Relaxed structures: P21/c MoO2(010) on P4/mmm MnPt(101)

1 cell of MoO2(010) on 1 of MnPt(101), with [001] along [1-1-1]; the film is strained by +1.7% and −4.8% in the plane and +2.4% along its normal. The learned potential PET-MAD placed the film on the substrate, for up to three pairs of terminations. DFT then relaxed up to 6 Å on each side of the interface, with the rest of the substrate held and the rest of the film rigid, and the same atoms of each slab alone.

The interface (12 Mn, 10 Mo, 20 O and 12 Pt atoms), relaxed in r2SCAN+rVV10:
54
Lattice="5.4112 0 0 2.4604 4.8195 0 0 0 38.4" pbc="T T F"
Mn 0.495 0.303 6.77
Pt 3.2 0.303 6.77
Pt 1.725 2.713 6.77
Mn 4.431 2.713 6.77
Mn 1.97 1.206 9.004
Pt 4.676 1.206 9.004
Pt 3.2 3.616 9.004
Mn 5.906 3.616 9.004
Mn 3.445 2.11 11.238
Pt 6.151 2.11 11.238
Pt 4.676 4.519 11.238
Mn 7.381 4.519 11.238
Mn 0.992 0.606 13.482
Pt 3.695 0.607 13.466
Pt 2.221 3.013 13.468
Mn 4.93 3.018 13.474
Mn 2.482 1.509 15.724
Pt 5.18 1.521 15.708
Pt 3.71 3.915 15.711
Mn 6.426 3.934 15.706
Pt 2.805 0.023 17.93
Mn 0.131 0.088 17.943
Pt 1.287 2.47 17.919
Mn 4.012 2.462 18.014
O 0.124 0.098 19.799
O 3.8 2.402 19.846
Mo 1.949 3.14 20.4
Mo 3.706 0.495 20.502
O 1.973 1.214 21.328
O 5.698 3.604 21.389
O 2.981 3.577 22.03
O 4.678 1.203 22.1
Mo 1.019 0.475 22.884
Mo 4.644 3.085 22.967
O 6.368 2.339 23.84
O 5.086 4.758 23.938
O 7.803 4.766 24.43
O 3.666 2.339 24.532
Mo 1.94 3.084 25.369
Mo 3.733 0.481 25.456
O 2.038 1.246 26.362
O 5.789 3.633 26.455
O 3.067 3.636 26.877
O 4.733 1.233 27.004
Mo 1.015 0.473 27.856
Mo 4.673 3.099 27.917
O 6.35 2.349 28.872
O 5.082 4.741 28.95
O 7.809 4.764 29.445
O 3.745 2.375 29.574
Mo 1.985 2.998 30.288
Mo 3.67 0.457 30.404
O 2.238 1.379 31.305
O 6.696 4.035 31.728

The strained slab of P21/c MoO2(010) alone (10 Mo and 20 O atoms), relaxed in r2SCAN+rVV10:
30
Lattice="5.4112 0 0 2.4604 4.8195 0 0 0 25.92" pbc="T T F"
O 6.882 4.358 6.65
O 3.752 2.366 7.159
Mo 2.21 3.188 7.91
Mo 3.92 0.699 8.078
O 2.16 1.269 8.782
O 5.944 3.755 8.937
O 4.951 1.328 9.521
O 3.215 3.709 9.475
Mo 1.212 0.555 10.455
Mo 4.87 3.207 10.495
O 6.569 2.434 11.358
O 2.827 0.032 11.49
O 0.122 0.032 11.944
O 3.868 2.429 12.029
Mo 2.153 3.188 12.914
Mo 3.946 0.585 13.002
O 2.251 1.349 13.908
O 6.002 3.737 14.001
O 3.28 3.74 14.422
O 4.946 1.336 14.55
Mo 1.228 0.577 15.402
Mo 4.886 3.203 15.462
O 6.563 2.453 16.417
O 2.835 0.026 16.495
O 0.151 0.048 16.991
O 3.958 2.479 17.119
Mo 2.198 3.102 17.834
Mo 3.883 0.561 17.95
O 2.451 1.483 18.851
O 6.909 4.138 19.273
